Relaxed structures from a DFT study of the reaction Sc (adatom) + Al (top layer) → Sc (top layer) + Al (adatom) (incorporation of an adatom) on clean AlN(10-10)

They can include metastable forms and reference structures, such as a clean host or a free molecule. Learned potentials proposed many of the starting structures, and made any amorphous part.

A slab (Al48H16N48Sc, net moment 1 μB), relaxed in r2SCAN+rVV10 with the first 48 atoms held:
113
Lattice="12.4152 0 0 0 9.9456 0 0 0 22.5" pbc="T T F"
H 0 4.48 6
H 3.104 4.48 6
H 6.208 4.48 6
H 9.311 4.48 6
H 0 9.453 6
H 3.104 9.453 6
H 6.208 9.453 6
H 9.311 9.453 6
H 0 2.213 6.542
H 3.104 2.213 6.542
H 6.208 2.213 6.542
H 9.311 2.213 6.542
H 0 7.186 6.542
H 3.104 7.186 6.542
H 6.208 7.186 6.542
H 9.311 7.186 6.542
Al 0 0 7.501
Al 3.104 0 7.501
Al 6.208 0 7.501
Al 9.311 0 7.501
N 0 1.898 7.501
N 3.104 1.898 7.501
N 6.208 1.898 7.501
N 9.311 1.898 7.501
Al 0 4.973 7.501
Al 3.104 4.973 7.501
Al 6.208 4.973 7.501
Al 9.311 4.973 7.501
N 0 6.871 7.501
N 3.104 6.871 7.501
N 6.208 6.871 7.501
N 9.311 6.871 7.501
Al 1.552 2.486 8.397
Al 4.656 2.486 8.397
Al 7.76 2.486 8.397
Al 10.863 2.486 8.397
N 1.552 4.385 8.397
N 4.656 4.385 8.397
N 7.76 4.385 8.397
N 10.863 4.385 8.397
Al 1.552 7.459 8.397
Al 4.656 7.459 8.397
Al 7.76 7.459 8.397
Al 10.863 7.459 8.397
N 1.552 9.357 8.397
N 4.656 9.357 8.397
N 7.76 9.357 8.397
N 10.863 9.357 8.397
N 1.542 1.885 10.195
N 4.665 1.886 10.196
N 7.75 1.875 10.161
N 10.875 1.873 10.159
Al 1.545 4.932 10.215
Al 4.661 4.933 10.215
Al 7.743 4.946 10.168
Al 10.88 4.946 10.168
N 1.544 6.845 10.192
N 4.664 6.846 10.192
N 7.755 6.847 10.169
N 10.867 6.846 10.169
Al 1.55 9.914 10.201
Al 4.657 9.913 10.201
Al 7.752 9.918 10.187
Al 10.872 9.917 10.187
Al 9.316 2.445 11.022
N 9.31 4.339 11.003
Al 9.311 7.487 11.013
N 9.311 9.349 11.046
Al 3.102 2.48 11.062
Al 6.234 2.474 11.082
Al 12.388 2.473 11.087
N 3.104 4.366 11.112
N 6.234 4.367 11.128
N 12.388 4.366 11.126
Al 3.104 7.45 11.058
Al 6.223 7.457 11.073
Al 12.4 7.455 11.073
N 0 9.342 11.091
N 3.104 9.339 11.09
N 6.208 9.344 11.092
Al 9.312 4.97 12.713
N 9.319 1.84 12.775
N 9.309 6.832 12.791
N 3.104 1.857 12.904
N 6.254 1.879 12.929
N 12.372 1.877 12.925
N 3.104 6.819 12.905
N 6.24 6.814 12.92
N 12.382 6.808 12.919
Al 9.313 9.896 12.906
Al 3.102 4.916 12.992
Al 6.23 4.919 12.991
Al 12.386 4.91 12.989
Al 3.103 9.893 12.963
Al 6.222 9.902 12.964
Al 12.403 9.904 12.963
Al 1.532 2.576 13.55
Al 4.672 2.578 13.546
Al 1.535 7.557 13.536
Al 4.67 7.561 13.536
Al 7.806 7.549 13.631
Al 10.818 7.549 13.621
Al 7.859 2.444 13.721
N 1.545 9.31 13.72
N 4.663 9.314 13.721
N 7.776 9.319 13.699
N 10.848 9.315 13.695
Al 10.776 2.422 13.781
N 1.528 4.332 13.756
N 4.677 4.333 13.757
N 7.876 4.361 13.809
N 10.737 4.357 13.799
Sc 9.313 4.4 15.268

A slab (Al48H16N48Sc, net moment 1 μB), relaxed in r2SCAN+rVV10 with the first 48 atoms held:
113
Lattice="12.4152 0 0 0 9.9456 0 0 0 22.5" pbc="T T F"
H 0 4.48 6
H 3.104 4.48 6
H 6.208 4.48 6
H 9.311 4.48 6
H 0 9.453 6
H 3.104 9.453 6
H 6.208 9.453 6
H 9.311 9.453 6
H 0 2.213 6.542
H 3.104 2.213 6.542
H 6.208 2.213 6.542
H 9.311 2.213 6.542
H 0 7.186 6.542
H 3.104 7.186 6.542
H 6.208 7.186 6.542
H 9.311 7.186 6.542
Al 0 0 7.501
Al 3.104 0 7.501
Al 6.208 0 7.501
Al 9.311 0 7.501
N 0 1.898 7.501
N 3.104 1.898 7.501
N 6.208 1.898 7.501
N 9.311 1.898 7.501
Al 0 4.973 7.501
Al 3.104 4.973 7.501
Al 6.208 4.973 7.501
Al 9.311 4.973 7.501
N 0 6.871 7.501
N 3.104 6.871 7.501
N 6.208 6.871 7.501
N 9.311 6.871 7.501
Al 1.552 2.486 8.397
Al 4.656 2.486 8.397
Al 7.76 2.486 8.397
Al 10.863 2.486 8.397
N 1.552 4.385 8.397
N 4.656 4.385 8.397
N 7.76 4.385 8.397
N 10.863 4.385 8.397
Al 1.552 7.459 8.397
Al 4.656 7.459 8.397
Al 7.76 7.459 8.397
Al 10.863 7.459 8.397
N 1.552 9.357 8.397
N 4.656 9.357 8.397
N 7.76 9.357 8.397
N 10.863 9.357 8.397
N 1.55 1.88 10.162
N 4.665 1.876 10.169
N 7.755 1.885 10.184
N 10.878 1.883 10.191
Al 1.537 4.941 10.176
Al 4.671 4.94 10.174
Al 7.748 4.927 10.22
Al 10.865 4.931 10.21
N 1.545 6.847 10.175
N 4.658 6.843 10.17
N 7.754 6.84 10.189
N 10.865 6.847 10.186
Al 1.545 9.924 10.185
Al 4.663 9.92 10.185
Al 7.76 9.917 10.196
Al 10.865 9.917 10.2
Al 3.109 2.468 11.042
N 3.108 4.362 11.022
Al 3.104 7.468 11.013
N 3.105 9.333 11.047
Al 0.028 2.473 11.085
Al 6.189 2.481 11.092
Al 9.318 2.475 11.053
N 0.016 4.364 11.113
N 6.177 4.375 11.141
N 9.308 4.362 11.107
Al 6.2 7.435 11.062
Al 0.002 7.465 11.056
Al 9.309 7.454 11.053
N 6.206 9.322 11.083
N 9.311 9.342 11.09
N 0.003 9.352 11.095
N 3.043 1.827 12.779
Al 3.134 4.959 12.768
N 3.131 6.86 12.836
N 0.038 1.882 12.94
N 6.268 1.851 12.879
N 9.341 1.857 12.896
N 0.01 6.819 12.89
N 6.157 6.82 12.933
N 9.309 6.82 12.89
Al 3.056 9.9 12.877
Al 6.251 9.912 12.919
Al 0.018 4.928 12.967
Al 6.123 4.884 13.04
Al 9.306 4.925 12.981
Al 0.008 9.912 12.979
Al 9.317 9.894 12.969
Al 7.786 2.604 13.513
Al 1.567 7.545 13.546
Al 7.747 7.538 13.539
Al 10.868 7.559 13.533
Al 10.886 2.599 13.551
Al 4.635 7.659 13.554
Al 1.616 2.529 13.727
N 1.644 4.403 13.731
N 10.879 4.354 13.745
N 1.559 9.293 13.712
N 7.762 9.289 13.725
N 10.869 9.308 13.728
N 4.645 9.444 13.724
N 4.498 4.297 13.849
N 7.731 4.354 13.756
Sc 4.557 2.202 14.046
Al 2.956 4.28 15.246

A slab (Al48H16N48Sc, net moment 1 μB), relaxed in r2SCAN+rVV10 with the first 48 atoms held:
113
Lattice="12.4152 0 0 0 9.9456 0 0 0 22.5" pbc="T T F"
H 0 4.48 6
H 3.104 4.48 6
H 6.208 4.48 6
H 9.311 4.48 6
H 0 9.453 6
H 3.104 9.453 6
H 6.208 9.453 6
H 9.311 9.453 6
H 0 2.213 6.542
H 3.104 2.213 6.542
H 6.208 2.213 6.542
H 9.311 2.213 6.542
H 0 7.186 6.542
H 3.104 7.186 6.542
H 6.208 7.186 6.542
H 9.311 7.186 6.542
Al 0 0 7.501
Al 3.104 0 7.501
Al 6.208 0 7.501
Al 9.311 0 7.501
N 0 1.898 7.501
N 3.104 1.898 7.501
N 6.208 1.898 7.501
N 9.311 1.898 7.501
Al 0 4.973 7.501
Al 3.104 4.973 7.501
Al 6.208 4.973 7.501
Al 9.311 4.973 7.501
N 0 6.871 7.501
N 3.104 6.871 7.501
N 6.208 6.871 7.501
N 9.311 6.871 7.501
Al 1.552 2.486 8.397
Al 4.656 2.486 8.397
Al 7.76 2.486 8.397
Al 10.863 2.486 8.397
N 1.552 4.385 8.397
N 4.656 4.385 8.397
N 7.76 4.385 8.397
N 10.863 4.385 8.397
Al 1.552 7.459 8.397
Al 4.656 7.459 8.397
Al 7.76 7.459 8.397
Al 10.863 7.459 8.397
N 1.552 9.357 8.397
N 4.656 9.357 8.397
N 7.76 9.357 8.397
N 10.863 9.357 8.397
N 1.557 1.885 10.184
N 4.646 1.876 10.169
N 7.762 1.88 10.162
N 10.848 1.883 10.191
Al 1.563 4.927 10.22
Al 4.641 4.94 10.174
Al 7.774 4.941 10.176
Al 10.862 4.931 10.21
N 1.558 6.84 10.189
N 4.653 6.843 10.17
N 7.766 6.847 10.175
N 10.861 6.847 10.186
Al 1.551 9.917 10.196
Al 4.648 9.92 10.185
Al 7.767 9.924 10.185
Al 10.861 9.917 10.2
Al 6.203 2.468 11.042
N 6.204 4.362 11.022
Al 6.207 7.468 11.013
N 6.206 9.333 11.047
Al 3.123 2.481 11.092
Al 9.283 2.473 11.085
Al 12.409 2.475 11.053
N 0.003 4.362 11.108
N 3.135 4.375 11.141
N 9.295 4.364 11.113
Al 3.112 7.435 11.063
Al 0.002 7.454 11.053
Al 9.309 7.465 11.057
N 0.001 9.342 11.09
N 3.105 9.322 11.082
N 9.309 9.352 11.095
N 6.269 1.827 12.778
Al 6.177 4.959 12.768
N 6.181 6.86 12.836
N 3.044 1.851 12.879
N 9.273 1.882 12.939
N 12.385 1.857 12.896
N 0.002 6.82 12.89
N 3.155 6.82 12.933
N 9.302 6.819 12.891
Al 3.061 9.912 12.919
Al 6.256 9.9 12.876
Al 0.006 4.925 12.981
Al 3.189 4.884 13.04
Al 9.293 4.928 12.967
Al 9.304 9.912 12.979
Al 12.41 9.894 12.969
Al 1.526 2.604 13.513
Al 1.564 7.538 13.54
Al 7.744 7.545 13.547
Al 10.858 7.559 13.534
Al 10.841 2.599 13.551
Al 4.676 7.659 13.555
Al 7.695 2.529 13.726
N 7.667 4.402 13.731
N 10.847 4.354 13.745
N 1.549 9.289 13.725
N 7.753 9.293 13.712
N 10.857 9.308 13.728
N 4.666 9.445 13.724
N 4.814 4.296 13.849
N 1.58 4.354 13.756
Sc 4.754 2.199 14.046
Al 6.354 4.281 15.244

A slab (Al48H16N48Sc, net moment 1 μB), relaxed in r2SCAN+rVV10 with the first 48 atoms held:
113
Lattice="12.4152 0 0 0 9.9456 0 0 0 22.5" pbc="T T F"
H 0 4.48 6
H 3.104 4.48 6
H 6.208 4.48 6
H 9.311 4.48 6
H 0 9.453 6
H 3.104 9.453 6
H 6.208 9.453 6
H 9.311 9.453 6
H 0 2.213 6.542
H 3.104 2.213 6.542
H 6.208 2.213 6.542
H 9.311 2.213 6.542
H 0 7.186 6.542
H 3.104 7.186 6.542
H 6.208 7.186 6.542
H 9.311 7.186 6.542
Al 0 0 7.501
Al 3.104 0 7.501
Al 6.208 0 7.501
Al 9.311 0 7.501
N 0 1.898 7.501
N 3.104 1.898 7.501
N 6.208 1.898 7.501
N 9.311 1.898 7.501
Al 0 4.973 7.501
Al 3.104 4.973 7.501
Al 6.208 4.973 7.501
Al 9.311 4.973 7.501
N 0 6.871 7.501
N 3.104 6.871 7.501
N 6.208 6.871 7.501
N 9.311 6.871 7.501
Al 1.552 2.486 8.397
Al 4.656 2.486 8.397
Al 7.76 2.486 8.397
Al 10.863 2.486 8.397
N 1.552 4.385 8.397
N 4.656 4.385 8.397
N 7.76 4.385 8.397
N 10.863 4.385 8.397
Al 1.552 7.459 8.397
Al 4.656 7.459 8.397
Al 7.76 7.459 8.397
Al 10.863 7.459 8.397
N 1.552 9.357 8.397
N 4.656 9.357 8.397
N 7.76 9.357 8.397
N 10.863 9.357 8.397
N 1.558 1.88 10.177
N 4.656 1.874 10.177
N 7.753 1.88 10.177
N 10.863 1.875 10.174
Al 1.554 4.939 10.195
Al 4.656 4.944 10.184
Al 7.758 4.939 10.195
Al 10.863 4.938 10.2
N 1.56 6.848 10.183
N 4.656 6.845 10.171
N 7.751 6.848 10.183
N 10.863 6.849 10.181
Al 1.553 9.914 10.194
Al 4.656 9.914 10.191
Al 7.758 9.914 10.194
Al 10.863 9.909 10.197
Al 0.001 2.478 11.039
Al 9.31 2.478 11.039
Al 0.006 7.456 11.047
Al 9.306 7.456 11.047
Al 3.119 2.472 11.071
Al 6.192 2.472 11.071
N 0.004 4.365 11.094
N 3.116 4.364 11.089
N 6.196 4.364 11.089
N 9.308 4.365 11.094
Al 3.123 7.455 11.065
Al 6.189 7.455 11.065
N 0.002 9.341 11.087
N 3.107 9.338 11.078
N 6.204 9.338 11.078
N 9.31 9.341 11.087
N 3.053 1.844 12.869
N 6.259 1.844 12.869
N 9.325 1.853 12.875
N 12.401 1.853 12.875
Al 3.099 4.934 12.905
Al 6.212 4.934 12.905
N 0.001 6.825 12.883
N 3.133 6.845 12.887
N 6.178 6.845 12.886
N 9.311 6.825 12.883
Al 3.083 9.881 12.926
Al 6.228 9.881 12.926
Al 9.313 4.933 12.964
Al 12.413 4.933 12.964
Al 0.001 9.894 12.96
Al 9.311 9.894 12.96
Al 1.527 2.604 13.5
Al 7.784 2.604 13.5
Al 10.863 2.597 13.524
Al 1.565 7.55 13.528
Al 7.747 7.55 13.528
Al 10.863 7.567 13.527
N 10.863 4.345 13.736
N 1.57 4.356 13.73
N 7.742 4.356 13.731
N 1.548 9.3 13.725
N 7.763 9.3 13.725
N 10.863 9.315 13.728
N 4.656 4.326 13.788
Al 4.656 7.572 13.792
N 4.656 9.417 13.762
Sc 4.656 2.248 14.056
Al 4.656 5.163 15.459

A slab (Al48H16N48Sc, net moment 1 μB), relaxed in r2SCAN+rVV10 with the first 48 atoms held:
113
Lattice="12.4152 0 0 0 9.9456 0 0 0 22.5" pbc="T T F"
H 0 4.48 6
H 3.104 4.48 6
H 6.208 4.48 6
H 9.311 4.48 6
H 0 9.453 6
H 3.104 9.453 6
H 6.208 9.453 6
H 9.311 9.453 6
H 0 2.213 6.542
H 3.104 2.213 6.542
H 6.208 2.213 6.542
H 9.311 2.213 6.542
H 0 7.186 6.542
H 3.104 7.186 6.542
H 6.208 7.186 6.542
H 9.311 7.186 6.542
Al 0 0 7.501
Al 3.104 0 7.501
Al 6.208 0 7.501
Al 9.311 0 7.501
N 0 1.898 7.501
N 3.104 1.898 7.501
N 6.208 1.898 7.501
N 9.311 1.898 7.501
Al 0 4.973 7.501
Al 3.104 4.973 7.501
Al 6.208 4.973 7.501
Al 9.311 4.973 7.501
N 0 6.871 7.501
N 3.104 6.871 7.501
N 6.208 6.871 7.501
N 9.311 6.871 7.501
Al 1.552 2.486 8.397
Al 4.656 2.486 8.397
Al 7.76 2.486 8.397
Al 10.863 2.486 8.397
N 1.552 4.385 8.397
N 4.656 4.385 8.397
N 7.76 4.385 8.397
N 10.863 4.385 8.397
Al 1.552 7.459 8.397
Al 4.656 7.459 8.397
Al 7.76 7.459 8.397
Al 10.863 7.459 8.397
N 1.552 9.357 8.397
N 4.656 9.357 8.397
N 7.76 9.357 8.397
N 10.863 9.357 8.397
N 1.551 1.881 10.169
N 4.659 1.876 10.175
N 7.747 1.879 10.188
N 10.869 1.872 10.183
Al 1.548 4.938 10.192
Al 4.664 4.939 10.19
Al 7.754 4.934 10.204
Al 10.864 4.939 10.201
N 1.542 6.843 10.166
N 4.666 6.843 10.163
N 7.752 6.852 10.193
N 10.871 6.856 10.193
Al 1.538 9.925 10.166
Al 4.673 9.922 10.168
Al 7.754 9.914 10.209
Al 10.868 9.907 10.211
Al 3.115 2.511 11.042
Al 9.311 2.475 11.049
Al 3.107 7.421 11.016
N 3.103 9.311 10.994
Al 0.008 2.48 11.058
Al 6.184 2.482 11.103
N 0.001 4.369 11.096
N 3.108 4.38 11.065
N 6.202 4.374 11.104
N 9.311 4.364 11.092
Al 6.189 7.444 11.075
Al 0.019 7.452 11.07
Al 9.309 7.456 11.057
N 0.024 9.342 11.121
N 6.188 9.332 11.111
N 9.311 9.341 11.106
Al 3.086 0.005 12.711
N 3.044 1.857 12.798
N 3.115 6.811 12.8
N 0.003 1.841 12.907
N 6.238 1.834 12.907
N 9.331 1.848 12.892
Al 3.123 4.904 12.927
N 0.038 6.85 12.921
N 6.162 6.849 12.933
N 9.313 6.83 12.894
Al 0.011 4.937 12.966
Al 6.179 4.913 12.974
Al 9.311 4.928 12.962
Al 0.027 9.891 12.991
Al 6.206 9.901 12.963
Al 9.314 9.891 12.987
Al 1.551 2.597 13.549
Al 7.775 2.599 13.507
Al 10.871 2.601 13.537
Al 7.747 7.546 13.546
Al 10.874 7.554 13.545
Al 1.629 7.479 13.638
N 7.754 4.35 13.728
N 1.566 4.354 13.718
N 10.87 4.353 13.726
Al 4.582 7.518 13.659
N 7.745 9.298 13.749
N 10.886 9.306 13.75
N 4.539 9.376 13.746
N 4.641 4.321 13.754
N 1.673 9.312 13.763
Sc 4.593 2.415 14.081
Al 3.09 9.408 15.24

A slab (Al48H16N48Sc, net moment 1 μB), relaxed in r2SCAN+rVV10 with the first 48 atoms held:
113
Lattice="12.4152 0 0 0 9.9456 0 0 0 22.5" pbc="T T F"
H 0 4.48 6
H 3.104 4.48 6
H 6.208 4.48 6
H 9.311 4.48 6
H 0 9.453 6
H 3.104 9.453 6
H 6.208 9.453 6
H 9.311 9.453 6
H 0 2.213 6.542
H 3.104 2.213 6.542
H 6.208 2.213 6.542
H 9.311 2.213 6.542
H 0 7.186 6.542
H 3.104 7.186 6.542
H 6.208 7.186 6.542
H 9.311 7.186 6.542
Al 0 0 7.501
Al 3.104 0 7.501
Al 6.208 0 7.501
Al 9.311 0 7.501
N 0 1.898 7.501
N 3.104 1.898 7.501
N 6.208 1.898 7.501
N 9.311 1.898 7.501
Al 0 4.973 7.501
Al 3.104 4.973 7.501
Al 6.208 4.973 7.501
Al 9.311 4.973 7.501
N 0 6.871 7.501
N 3.104 6.871 7.501
N 6.208 6.871 7.501
N 9.311 6.871 7.501
Al 1.552 2.486 8.397
Al 4.656 2.486 8.397
Al 7.76 2.486 8.397
Al 10.863 2.486 8.397
N 1.552 4.385 8.397
N 4.656 4.385 8.397
N 7.76 4.385 8.397
N 10.863 4.385 8.397
Al 1.552 7.459 8.397
Al 4.656 7.459 8.397
Al 7.76 7.459 8.397
Al 10.863 7.459 8.397
N 1.552 9.357 8.397
N 4.656 9.357 8.397
N 7.76 9.357 8.397
N 10.863 9.357 8.397
N 1.565 1.881 10.172
N 4.651 1.873 10.19
N 7.757 1.878 10.185
N 10.858 1.873 10.166
Al 1.561 4.939 10.191
Al 4.654 4.939 10.201
Al 7.758 4.938 10.203
Al 10.857 4.943 10.189
N 1.562 6.843 10.162
N 10.853 6.847 10.161
N 4.647 6.854 10.194
N 7.769 6.854 10.197
Al 1.571 9.924 10.169
Al 4.651 9.909 10.21
Al 7.763 9.911 10.211
Al 10.847 9.917 10.17
Al 0 2.5 11.004
Al 9.315 2.479 11.049
Al 0.001 7.435 11.009
N 0.001 9.329 11.005
Al 3.115 2.487 11.095
Al 6.192 2.482 11.087
N 0 4.364 11.056
N 3.107 4.378 11.103
N 6.204 4.374 11.099
N 9.312 4.368 11.097
Al 3.082 7.439 11.082
Al 6.206 7.445 11.062
Al 9.334 7.452 11.08
N 3.084 9.328 11.115
N 6.207 9.33 11.103
N 9.332 9.341 11.121
Al 12.409 9.934 12.744
N 12.39 1.863 12.814
N 0 6.805 12.756
N 3.015 1.828 12.89
N 6.272 1.842 12.883
N 9.351 1.837 12.897
Al 12.414 4.935 12.91
N 6.191 6.839 12.916
N 3.074 6.86 12.949
N 9.358 6.852 12.931
Al 3.114 4.923 12.973
Al 6.186 4.907 12.968
Al 9.321 4.947 12.967
Al 3.038 9.892 12.963
Al 6.239 9.902 12.957
Al 9.35 9.881 12.995
Al 1.497 2.611 13.512
Al 7.801 2.605 13.498
Al 10.88 2.612 13.538
Al 7.774 7.547 13.55
Al 4.64 7.614 13.553
N 1.539 4.36 13.714
N 7.764 4.354 13.728
N 10.877 4.36 13.715
Al 1.452 7.45 13.693
Al 10.965 7.458 13.691
N 4.649 4.298 13.751
N 1.424 9.306 13.754
N 7.787 9.3 13.753
N 10.985 9.314 13.763
N 4.634 9.39 13.761
Sc 4.645 2.389 14.043
Al 0.011 9.181 15.238

A slab (Al48H16N48Sc, net moment 1 μB), relaxed in r2SCAN+rVV10 with the first 48 atoms held:
113
Lattice="12.4152 0 0 0 9.9456 0 0 0 22.5" pbc="T T F"
H 0 4.48 6
H 3.104 4.48 6
H 6.208 4.48 6
H 9.311 4.48 6
H 0 9.453 6
H 3.104 9.453 6
H 6.208 9.453 6
H 9.311 9.453 6
H 0 2.213 6.542
H 3.104 2.213 6.542
H 6.208 2.213 6.542
H 9.311 2.213 6.542
H 0 7.186 6.542
H 3.104 7.186 6.542
H 6.208 7.186 6.542
H 9.311 7.186 6.542
Al 0 0 7.501
Al 3.104 0 7.501
Al 6.208 0 7.501
Al 9.311 0 7.501
N 0 1.898 7.501
N 3.104 1.898 7.501
N 6.208 1.898 7.501
N 9.311 1.898 7.501
Al 0 4.973 7.501
Al 3.104 4.973 7.501
Al 6.208 4.973 7.501
Al 9.311 4.973 7.501
N 0 6.871 7.501
N 3.104 6.871 7.501
N 6.208 6.871 7.501
N 9.311 6.871 7.501
Al 1.552 2.486 8.397
Al 4.656 2.486 8.397
Al 7.76 2.486 8.397
Al 10.863 2.486 8.397
N 1.552 4.385 8.397
N 4.656 4.385 8.397
N 7.76 4.385 8.397
N 10.863 4.385 8.397
Al 1.552 7.459 8.397
Al 4.656 7.459 8.397
Al 7.76 7.459 8.397
Al 10.863 7.459 8.397
N 1.552 9.357 8.397
N 4.656 9.357 8.397
N 7.76 9.357 8.397
N 10.863 9.357 8.397
N 1.556 1.881 10.169
N 4.649 1.877 10.18
N 7.752 1.881 10.183
N 10.875 1.877 10.181
Al 1.553 4.932 10.196
Al 4.659 4.933 10.195
Al 7.755 4.929 10.201
Al 10.863 4.933 10.197
N 1.549 6.844 10.175
N 4.659 6.845 10.174
N 7.759 6.846 10.18
N 10.862 6.849 10.179
Al 1.553 9.928 10.179
Al 4.66 9.921 10.187
Al 7.757 9.919 10.199
Al 10.862 9.917 10.194
Al 9.315 2.475 11.044
Al 0.002 7.444 11.039
Al 3.105 7.427 11.036
Al 6.206 7.446 11.048
Al 9.309 7.457 11.044
Al 0.023 2.488 11.067
Al 3.103 2.502 11.08
Al 6.184 2.48 11.091
N 0 4.372 11.086
N 3.107 4.386 11.085
N 6.203 4.37 11.097
N 9.311 4.362 11.089
N 0.013 9.333 11.089
N 3.096 9.314 11.065
N 6.201 9.332 11.092
N 9.314 9.342 11.096
N 3.03 1.851 12.83
Al 3.117 9.936 12.843
N 6.255 1.844 12.889
N 9.333 1.85 12.887
N 0 1.855 12.888
N 0.003 6.831 12.878
N 3.117 6.837 12.887
N 6.189 6.831 12.893
N 9.312 6.825 12.875
Al 6.235 9.913 12.947
Al 12.376 9.921 12.904
Al 0.014 4.911 12.955
Al 3.111 4.887 12.957
Al 6.179 4.9 12.965
Al 9.313 4.927 12.955
Al 9.312 9.896 12.975
Al 7.783 2.609 13.499
Al 10.875 2.604 13.529
Al 7.756 7.545 13.527
Al 4.655 7.606 13.531
Al 10.861 7.551 13.526
Al 1.557 7.488 13.553
Al 1.542 2.551 13.75
N 1.555 4.354 13.729
N 7.757 4.358 13.73
N 10.866 4.355 13.725
N 7.762 9.293 13.741
N 10.879 9.303 13.739
N 4.631 9.382 13.74
N 4.647 4.305 13.754
N 1.556 9.297 13.755
Sc 4.597 2.391 14.053
Al 1.736 0.167 15.458

A slab (Al48H16N48Sc, net moment 1 μB), relaxed in r2SCAN+rVV10 with the first 48 atoms held:
113
Lattice="12.4152 0 0 0 9.9456 0 0 0 22.5" pbc="T T F"
H 0 4.48 6
H 3.104 4.48 6
H 6.208 4.48 6
H 9.311 4.48 6
H 0 9.453 6
H 3.104 9.453 6
H 6.208 9.453 6
H 9.311 9.453 6
H 0 2.213 6.542
H 3.104 2.213 6.542
H 6.208 2.213 6.542
H 9.311 2.213 6.542
H 0 7.186 6.542
H 3.104 7.186 6.542
H 6.208 7.186 6.542
H 9.311 7.186 6.542
Al 0 0 7.501
Al 3.104 0 7.501
Al 6.208 0 7.501
Al 9.311 0 7.501
N 0 1.898 7.501
N 3.104 1.898 7.501
N 6.208 1.898 7.501
N 9.311 1.898 7.501
Al 0 4.973 7.501
Al 3.104 4.973 7.501
Al 6.208 4.973 7.501
Al 9.311 4.973 7.501
N 0 6.871 7.501
N 3.104 6.871 7.501
N 6.208 6.871 7.501
N 9.311 6.871 7.501
Al 1.552 2.486 8.397
Al 4.656 2.486 8.397
Al 7.76 2.486 8.397
Al 10.863 2.486 8.397
N 1.552 4.385 8.397
N 4.656 4.385 8.397
N 7.76 4.385 8.397
N 10.863 4.385 8.397
Al 1.552 7.459 8.397
Al 4.656 7.459 8.397
Al 7.76 7.459 8.397
Al 10.863 7.459 8.397
N 1.552 9.357 8.397
N 4.656 9.357 8.397
N 7.76 9.357 8.397
N 10.863 9.357 8.397
N 1.57 1.879 10.16
N 4.646 1.885 10.198
N 7.762 1.89 10.193
N 10.854 1.873 10.156
Al 1.571 4.939 10.173
Al 4.651 4.928 10.213
Al 7.761 4.926 10.216
Al 10.846 4.943 10.171
N 1.557 6.845 10.174
N 4.652 6.842 10.184
N 7.764 6.842 10.189
N 10.857 6.848 10.173
Al 1.56 9.923 10.187
Al 4.655 9.92 10.199
Al 7.758 9.921 10.198
Al 10.858 9.917 10.188
Al 0.004 2.457 11.005
N 12.414 4.352 11.005
Al 0.001 7.478 11.01
Al 3.093 2.482 11.116
Al 6.193 2.484 11.093
Al 9.335 2.471 11.07
N 3.086 4.374 11.127
N 6.204 4.373 11.117
N 9.334 4.363 11.125
Al 3.102 7.447 11.059
Al 6.205 7.442 11.056
Al 9.313 7.459 11.057
N 0.001 9.34 11.053
N 3.105 9.334 11.09
N 6.206 9.329 11.086
N 9.31 9.346 11.095
Al 12.414 4.966 12.74
N 12.394 1.826 12.752
N 12.411 6.836 12.821
N 6.275 1.85 12.888
N 2.991 1.874 12.919
N 9.374 1.876 12.926
N 3.101 6.819 12.917
N 6.188 6.828 12.911
N 9.333 6.81 12.902
Al 3.062 9.924 12.939
Al 6.239 9.906 12.936
Al 12.412 9.898 12.913
Al 3.089 4.891 12.994
Al 6.182 4.9 12.993
Al 9.35 4.916 12.993
Al 9.32 9.908 12.971
Al 7.806 2.604 13.514
Al 7.765 7.545 13.536
Al 1.534 7.559 13.538
Al 4.645 7.621 13.538
Al 10.881 7.574 13.539
Al 1.418 2.493 13.687
Al 10.962 2.498 13.67
N 1.532 9.306 13.71
N 7.77 9.295 13.727
N 10.875 9.321 13.716
N 4.649 9.396 13.736
N 4.631 4.295 13.781
N 10.988 4.348 13.769
N 1.431 4.362 13.751
N 7.78 4.355 13.755
Sc 4.635 2.37 14.053
Al 0.038 4.221 15.238
